Relaxed structures from a DFT study of Ge on Si's site at the Lomer edge dislocation in Si (Fd-3m)

They can include metastable forms and reference structures, such as a clean host or a free molecule. Learned potentials proposed many of the starting structures, and made any amorphous part.

The defect in the dipole's cell (GeSi559), relaxed in r2SCAN:
560
Lattice="19.118 -19.3038 -1.9265 19.1181 19.3038 1.9234 0 0 15.3992" pbc="T T T"
Si 19.199 -17.248 -0.001
Si 21.216 -15.866 -0.002
Si 17.392 -15.839 -0.001
Si 15.893 -11.679 -0.001
Si 19.628 -11.739 -0.002
Si 23.468 -11.733 -0.002
Si 12.126 -11.555 -0.001
Si 25.448 -10.369 -0.002
Si 10.193 -10.291 -0.001
Si 14.049 -10.292 -0.001
Si 17.783 -10.319 -0.001
Si 21.551 -10.345 -0.002
Si 8.273 -6.472 -0.001
Si 12.114 -6.472 -0.001
Si 15.825 -6.309 -0.001
Si 19.529 -6.194 -0.002
Si 23.395 -6.166 -0.002
Si 27.347 -6.039 0.002
Si 31.278 -6.04 0.002
Si 10.193 -5.238 -0.001
Si 6.49 -5.023 -0.001
Si 13.897 -5.022 -0.001
Si 17.576 -4.815 -0.002
Si 21.392 -4.806 -0.002
Si 25.286 -4.738 -0.002
Si 33.338 -4.739 -0.001
Si 29.312 -4.59 0.027
Si 9.002 -1.245 -0.001
Si 11.384 -1.245 -0.001
Si 5.411 -0.765 0
Si 14.975 -0.765 -0.001
Si 1.541 -0.709 0
Si 18.846 -0.709 -0.001
Si 22.718 -0.665 -0.001
Si 35.906 -0.665 -0.002
Si 26.651 -0.533 0.004
Si 31.975 -0.533 0.003
Si 18.849 -18.592 1.924
Si 17.58 -14.484 1.924
Si 21.395 -14.496 1.923
Si 19.531 -13.106 1.923
Si 23.395 -13.136 1.923
Si 15.826 -12.992 1.924
Si 10.194 -9.011 1.924
Si 14.049 -9.008 1.924
Si 17.782 -8.983 1.924
Si 21.55 -8.955 1.923
Si 25.447 -8.936 1.924
Si 29.312 -8.927 1.924
Si 8.261 -7.747 1.924
Si 12.125 -7.746 1.924
Si 15.893 -7.622 1.924
Si 19.626 -7.561 1.923
Si 23.468 -7.569 1.923
Si 27.373 -7.486 1.926
Si 10.193 -3.992 1.924
Si 6.583 -3.722 1.924
Si 13.804 -3.721 1.924
Si 17.387 -3.459 1.923
Si 21.214 -3.435 1.923
Si 25.161 -3.34 1.923
Si 33.464 -3.341 1.923
Si 29.313 -3.111 1.929
Si 8.505 -2.478 1.924
Si 11.882 -2.478 1.924
Si 4.986 -2.099 1.925
Si 15.4 -2.098 1.923
Si 19.196 -2.053 1.923
Si 23.054 -2.019 1.923
Si 35.57 -2.019 1.922
Si 27.055 -1.893 1.921
Si 31.57 -1.893 1.921
Si 7.939 1.895 1.924
Si 12.448 1.895 1.924
Si 3.938 2.021 1.925
Si 16.449 2.022 1.924
Si 20.306 2.055 1.924
Si 24.1 2.104 1.926
Si 34.525 2.105 1.925
Si 27.624 2.481 1.921
Si 31.001 2.48 1.922
Si 10.193 3.11 1.924
Si 6.044 3.343 1.924
Si 14.342 3.342 1.924
Si 18.289 3.438 1.924
Si 22.114 3.464 1.925
Si 25.701 3.723 1.923
Si 32.924 3.724 1.922
Si 29.313 3.995 1.923
Si 8.257 7.484 1.924
Si 12.13 7.483 1.924
Si 16.036 7.57 1.924
Si 19.878 7.564 1.924
Si 23.612 7.624 1.923
Si 27.38 7.748 1.923
Si 10.194 8.927 1.925
Si 14.057 8.935 1.924
Si 17.954 8.957 1.924
Si 21.723 8.985 1.923
Si 25.456 9.01 1.923
Si 23.68 12.994 1.923
Si 16.111 13.136 1.925
Si 19.976 13.109 1.924
Si 18.112 14.498 1.924
Si 21.928 14.488 1.924
Si 19.198 -17.249 3.848
Si 21.215 -15.867 3.848
Si 17.389 -15.841 3.848
Si 15.893 -11.679 3.849
Si 19.628 -11.739 3.848
Si 23.468 -11.734 3.848
Si 12.126 -11.555 3.848
Si 25.447 -10.371 3.849
Si 10.194 -10.291 3.849
Si 14.05 -10.292 3.849
Si 17.782 -10.319 3.848
Si 21.551 -10.346 3.848
Si 8.273 -6.472 3.849
Si 12.114 -6.471 3.849
Si 15.825 -6.309 3.848
Si 19.529 -6.194 3.848
Si 23.396 -6.166 3.848
Si 27.35 -6.034 3.848
Si 31.275 -6.035 3.848
Si 10.193 -5.238 3.849
Si 6.49 -5.023 3.849
Si 13.897 -5.023 3.849
Si 17.577 -4.815 3.848
Si 21.393 -4.806 3.848
Si 25.287 -4.738 3.847
Si 33.337 -4.739 3.848
Si 9.002 -1.245 3.849
Si 11.384 -1.245 3.849
Si 5.41 -0.766 3.85
Si 14.975 -0.765 3.848
Si 1.54 -0.709 3.85
Si 18.847 -0.709 3.848
Si 22.721 -0.666 3.848
Si 35.903 -0.666 3.847
Si 26.664 -0.543 3.847
Si 31.961 -0.543 3.846
Si 7.545 0.545 3.849
Si 12.841 0.545 3.849
Si 3.604 0.668 3.85
Si 16.783 0.668 3.848
Si 20.656 0.711 3.848
Si 24.528 0.767 3.848
Si 34.096 0.768 3.847
Si 28.121 1.246 3.846
Si 30.503 1.246 3.847
Si 10.193 4.572 3.849
Si 6.169 4.741 3.849
Si 14.217 4.74 3.849
Si 18.111 4.808 3.849
Si 21.927 4.819 3.85
Si 25.608 5.025 3.848
Si 33.016 5.025 3.847
Si 29.312 5.24 3.848
Si 8.231 6.035 3.849
Si 12.155 6.035 3.849
Si 16.109 6.167 3.849
Si 19.975 6.197 3.849
Si 23.68 6.311 3.848
Si 27.391 6.473 3.848
Si 31.233 6.474 3.847
Si 17.955 10.347 3.849
Si 21.723 10.321 3.848
Si 25.456 10.294 3.848
Si 16.038 11.734 3.85
Si 19.878 11.742 3.849
Si 23.613 11.682 3.848
Si 22.117 15.844 3.849
Si 18.292 15.868 3.849
Si 20.309 17.251 3.848
Si 29.312 -4.571 3.852
Si 14.059 10.367 3.851
Si 12.133 11.817 3.852
Si 18.849 -18.592 5.773
Si 17.579 -14.484 5.772
Si 21.394 -14.497 5.772
Si 19.531 -13.107 5.772
Si 23.395 -13.137 5.772
Si 15.826 -12.992 5.773
Si 10.194 -9.011 5.774
Si 14.049 -9.008 5.774
Si 17.782 -8.983 5.773
Si 21.55 -8.955 5.772
Si 25.448 -8.934 5.772
Si 29.312 -8.926 5.773
Si 8.262 -7.747 5.774
Si 12.125 -7.746 5.774
Si 15.893 -7.622 5.773
Si 19.626 -7.561 5.773
Si 23.469 -7.569 5.772
Si 27.375 -7.483 5.773
Si 10.193 -3.992 5.774
Si 6.583 -3.722 5.774
Si 13.804 -3.721 5.774
Si 17.388 -3.459 5.773
Si 21.214 -3.435 5.773
Si 25.162 -3.34 5.772
Si 33.463 -3.341 5.773
Si 29.313 -3.109 5.773
Si 8.505 -2.477 5.774
Si 11.882 -2.478 5.774
Si 4.986 -2.099 5.775
Si 15.4 -2.098 5.773
Si 19.197 -2.053 5.773
Si 23.055 -2.02 5.773
Si 35.569 -2.019 5.772
Si 27.057 -1.893 5.772
Si 31.568 -1.893 5.772
Si 7.939 1.895 5.774
Si 12.448 1.895 5.774
Si 3.938 2.021 5.774
Si 16.45 2.021 5.773
Si 20.308 2.055 5.773
Si 24.104 2.1 5.773
Si 34.521 2.101 5.771
Si 27.623 2.48 5.771
Si 31.001 2.479 5.772
Si 10.193 3.11 5.774
Si 6.043 3.342 5.774
Si 14.343 3.342 5.774
Si 18.29 3.437 5.773
Si 22.117 3.461 5.774
Si 25.701 3.723 5.773
Si 32.923 3.724 5.772
Si 29.313 3.994 5.772
Si 8.257 7.483 5.774
Si 12.13 7.483 5.774
Si 16.037 7.569 5.775
Si 19.878 7.564 5.774
Si 23.612 7.624 5.773
Si 27.38 7.748 5.773
Si 10.194 8.926 5.775
Si 14.058 8.933 5.775
Si 17.955 8.956 5.774
Si 21.723 8.985 5.773
Si 25.456 9.011 5.773
Si 23.68 12.994 5.773
Si 16.111 13.137 5.774
Si 19.975 13.109 5.774
Si 18.112 14.498 5.774
Si 21.928 14.488 5.773
Si 19.199 -17.249 7.698
Si 21.216 -15.867 7.698
Si 17.392 -15.84 7.697
Si 15.893 -11.679 7.698
Si 19.627 -11.74 7.697
Si 23.467 -11.734 7.697
Si 12.126 -11.555 7.698
Si 25.447 -10.371 7.696
Si 10.194 -10.291 7.699
Si 14.049 -10.292 7.698
Si 17.782 -10.319 7.698
Si 21.55 -10.346 7.697
Si 8.273 -6.472 7.699
Si 12.114 -6.471 7.699
Si 15.825 -6.309 7.698
Si 19.529 -6.194 7.698
Si 23.396 -6.166 7.697
Si 27.35 -6.034 7.697
Si 31.275 -6.035 7.697
Si 10.193 -5.238 7.699
Si 6.49 -5.023 7.699
Si 13.897 -5.022 7.699
Si 17.577 -4.815 7.698
Si 21.393 -4.806 7.697
Si 25.287 -4.739 7.697
Si 33.337 -4.74 7.697
Si 29.312 -4.57 7.695
Si 9.002 -1.245 7.699
Si 11.384 -1.245 7.699
Si 5.41 -0.766 7.699
Si 14.975 -0.765 7.698
Si 1.54 -0.709 7.699
Si 18.847 -0.709 7.698
Si 22.721 -0.666 7.698
Si 35.904 -0.666 7.696
Si 26.664 -0.542 7.697
Si 31.961 -0.542 7.697
Si 7.545 0.545 7.699
Si 12.841 0.545 7.699
Si 3.604 0.668 7.699
Si 16.783 0.668 7.698
Si 20.656 0.711 7.698
Si 24.528 0.767 7.698
Si 34.097 0.768 7.696
Si 28.121 1.247 7.696
Si 30.503 1.247 7.698
Si 10.193 4.572 7.699
Si 6.169 4.74 7.699
Si 14.218 4.74 7.699
Si 18.111 4.807 7.698
Si 21.927 4.818 7.698
Si 25.608 5.025 7.697
Si 33.016 5.025 7.697
Si 29.312 5.24 7.696
Si 8.231 6.035 7.699
Si 12.155 6.034 7.699
Si 16.11 6.166 7.699
Si 19.975 6.196 7.698
Si 23.68 6.312 7.697
Si 27.391 6.473 7.697
Si 31.233 6.474 7.696
Si 17.955 10.347 7.699
Si 21.723 10.321 7.698
Si 25.456 10.294 7.698
Si 14.058 10.369 7.699
Si 16.037 11.734 7.699
Si 19.878 11.742 7.698
Si 23.613 11.681 7.698
Si 12.131 11.821 7.699
Si 22.117 15.844 7.698
Si 18.291 15.868 7.699
Si 20.308 17.251 7.698
Si 18.851 -18.592 9.623
Si 17.58 -14.484 9.623
Si 21.395 -14.496 9.622
Si 19.531 -13.106 9.622
Si 23.395 -13.136 9.622
Si 15.826 -12.992 9.623
Si 10.194 -9.011 9.624
Si 14.049 -9.009 9.623
Si 17.782 -8.983 9.623
Si 21.55 -8.955 9.622
Si 25.447 -8.936 9.62
Si 29.312 -8.927 9.622
Si 8.262 -7.747 9.624
Si 12.125 -7.746 9.623
Si 15.893 -7.622 9.623
Si 19.626 -7.561 9.622
Si 23.468 -7.569 9.622
Si 27.372 -7.487 9.62
Si 10.193 -3.992 9.624
Si 6.583 -3.722 9.624
Si 13.804 -3.722 9.623
Si 17.387 -3.459 9.623
Si 21.214 -3.435 9.622
Si 25.16 -3.34 9.621
Si 33.464 -3.341 9.622
Si 29.312 -3.109 9.617
Si 8.505 -2.478 9.623
Si 11.882 -2.478 9.624
Si 4.986 -2.099 9.624
Si 15.4 -2.098 9.623
Si 19.196 -2.053 9.623
Si 23.053 -2.019 9.622
Si 35.57 -2.019 9.621
Si 27.054 -1.893 9.622
Si 31.57 -1.893 9.622
Si 7.939 1.895 9.624
Si 12.448 1.895 9.624
Si 3.938 2.021 9.624
Si 16.449 2.021 9.623
Si 20.307 2.055 9.623
Si 24.101 2.103 9.62
Si 34.524 2.104 9.619
Si 27.624 2.481 9.621
Si 31.001 2.481 9.622
Si 10.193 3.11 9.624
Si 6.044 3.343 9.624
Si 14.342 3.342 9.624
Si 18.289 3.437 9.623
Si 22.114 3.463 9.622
Si 25.7 3.724 9.622
Si 32.924 3.724 9.621
Si 29.313 3.995 9.622
Si 8.257 7.483 9.623
Si 12.13 7.483 9.623
Si 16.037 7.569 9.623
Si 19.879 7.563 9.623
Si 23.612 7.624 9.622
Si 27.38 7.748 9.622
Si 10.194 8.926 9.624
Si 14.058 8.933 9.623
Si 17.955 8.956 9.624
Si 21.723 8.985 9.623
Si 25.456 9.01 9.623
Si 23.68 12.994 9.623
Si 16.111 13.137 9.624
Si 19.976 13.109 9.623
Si 18.112 14.498 9.623
Si 21.928 14.487 9.623
Si 19.199 -17.248 11.548
Si 21.216 -15.866 11.547
Si 17.391 -15.84 11.548
Si 15.893 -11.679 11.548
Si 19.628 -11.739 11.547
Si 23.469 -11.733 11.547
Si 12.126 -11.555 11.548
Si 25.448 -10.369 11.547
Si 10.194 -10.291 11.548
Si 14.05 -10.292 11.548
Si 17.783 -10.319 11.548
Si 21.551 -10.345 11.547
Si 8.273 -6.472 11.549
Si 12.114 -6.472 11.548
Si 15.825 -6.31 11.548
Si 19.529 -6.194 11.547
Si 23.395 -6.166 11.546
Si 27.347 -6.039 11.542
Si 31.277 -6.039 11.543
Si 10.193 -5.238 11.549
Si 6.49 -5.023 11.549
Si 13.897 -5.023 11.548
Si 17.576 -4.815 11.548
Si 21.393 -4.806 11.547
Si 25.287 -4.738 11.546
Si 33.338 -4.739 11.546
Si 29.312 -4.589 11.519
Si 9.002 -1.245 11.548
Si 11.384 -1.245 11.549
Si 5.411 -0.766 11.549
Si 14.975 -0.765 11.548
Si 1.541 -0.709 11.549
Si 18.846 -0.709 11.548
Si 22.718 -0.665 11.547
Si 35.906 -0.665 11.546
Si 26.653 -0.533 11.541
Si 31.972 -0.534 11.54
Si 7.545 0.545 11.549
Si 12.84 0.545 11.549
Si 3.604 0.668 11.549
Si 16.782 0.669 11.548
Si 20.654 0.712 11.547
Si 24.522 0.773 11.545
Si 34.103 0.774 11.543
Si 28.121 1.248 11.546
Si 30.504 1.247 11.547
Si 10.193 4.572 11.549
Si 6.169 4.741 11.549
Si 14.217 4.74 11.549
Si 18.111 4.808 11.548
Si 21.927 4.818 11.548
Si 25.608 5.025 11.547
Si 33.016 5.025 11.547
Si 29.312 5.24 11.547
Si 8.231 6.035 11.549
Si 12.155 6.035 11.549
Si 16.109 6.167 11.549
Si 19.975 6.196 11.548
Si 23.68 6.311 11.547
Si 27.391 6.473 11.547
Si 31.233 6.474 11.546
Si 17.955 10.347 11.549
Si 21.723 10.321 11.548
Si 25.456 10.294 11.548
Si 14.059 10.367 11.547
Si 16.037 11.734 11.548
Si 19.879 11.742 11.548
Si 23.613 11.681 11.547
Si 12.133 11.817 11.546
Si 22.118 15.844 11.548
Si 18.292 15.868 11.548
Si 20.309 17.251 11.548
Si 18.851 -18.592 13.473
Si 17.58 -14.484 13.473
Si 21.395 -14.496 13.472
Si 19.531 -13.106 13.472
Si 23.396 -13.135 13.472
Si 15.826 -12.992 13.473
Si 10.194 -9.011 13.473
Si 14.049 -9.009 13.473
Si 17.782 -8.983 13.473
Si 21.551 -8.954 13.472
Si 25.449 -8.933 13.472
Si 29.312 -8.927 13.472
Si 8.262 -7.747 13.474
Si 12.125 -7.746 13.473
Si 15.893 -7.622 13.473
Si 19.626 -7.561 13.472
Si 23.469 -7.568 13.472
Si 27.376 -7.482 13.472
Si 10.193 -3.992 13.474
Si 6.583 -3.722 13.474
Si 13.804 -3.722 13.473
Si 17.385 -3.459 13.472
Si 21.209 -3.436 13.472
Si 25.149 -3.341 13.472
Si 33.476 -3.342 13.472
Ge 29.313 -3.095 13.473
Si 8.505 -2.478 13.473
Si 11.882 -2.478 13.474
Si 4.987 -2.098 13.474
Si 15.399 -2.097 13.473
Si 19.193 -2.052 13.473
Si 23.047 -2.018 13.473
Si 35.577 -2.019 13.472
Si 27.016 -1.869 13.472
Si 31.609 -1.87 13.472
Si 7.939 1.895 13.474
Si 12.448 1.895 13.474
Si 3.938 2.022 13.474
Si 16.449 2.022 13.473
Si 20.306 2.055 13.473
Si 24.102 2.103 13.473
Si 34.523 2.104 13.471
Si 27.623 2.481 13.471
Si 31.001 2.48 13.472
Si 10.193 3.111 13.474
Si 6.044 3.343 13.474
Si 14.342 3.342 13.474
Si 18.289 3.438 13.473
Si 22.115 3.463 13.473
Si 25.701 3.724 13.472
Si 32.923 3.724 13.472
Si 29.313 3.994 13.472
Si 8.257 7.484 13.473
Si 12.13 7.483 13.474
Si 16.037 7.57 13.474
Si 19.878 7.564 13.473
Si 23.612 7.624 13.472
Si 27.38 7.748 13.472
Si 10.194 8.927 13.473
Si 14.057 8.934 13.474
Si 17.954 8.957 13.474
Si 21.723 8.985 13.473
Si 25.456 9.01 13.473
Si 23.681 12.994 13.472
Si 16.111 13.137 13.473
Si 19.976 13.109 13.473
Si 18.113 14.498 13.473
Si 21.928 14.488 13.473
Si 7.545 0.545 15.399
Si 12.84 0.545 15.398
Si 3.604 0.668 15.399
Si 16.782 0.669 15.398
Si 20.654 0.712 15.398
Si 24.521 0.773 15.401
Si 34.104 0.774 15.4
Si 28.121 1.246 15.396
Si 30.504 1.246 15.397
Si 10.193 4.572 15.399
Si 6.169 4.741 15.399
Si 14.217 4.74 15.399
Si 18.111 4.808 15.398
Si 21.927 4.818 15.398
Si 25.608 5.025 15.397
Si 33.016 5.025 15.397
Si 29.313 5.24 15.397
Si 8.231 6.036 15.399
Si 12.155 6.035 15.399
Si 16.109 6.167 15.399
Si 19.975 6.197 15.398
Si 23.68 6.311 15.397
Si 27.391 6.473 15.397
Si 31.233 6.474 15.396
Si 17.955 10.347 15.399
Si 21.723 10.321 15.398
Si 25.456 10.294 15.398
Si 14.057 10.37 15.399
Si 16.037 11.734 15.399
Si 19.878 11.742 15.398
Si 23.613 11.681 15.397
Si 12.13 11.821 15.399
Si 22.119 15.843 15.398
Si 18.296 15.868 15.398
Si 20.312 17.251 15.398
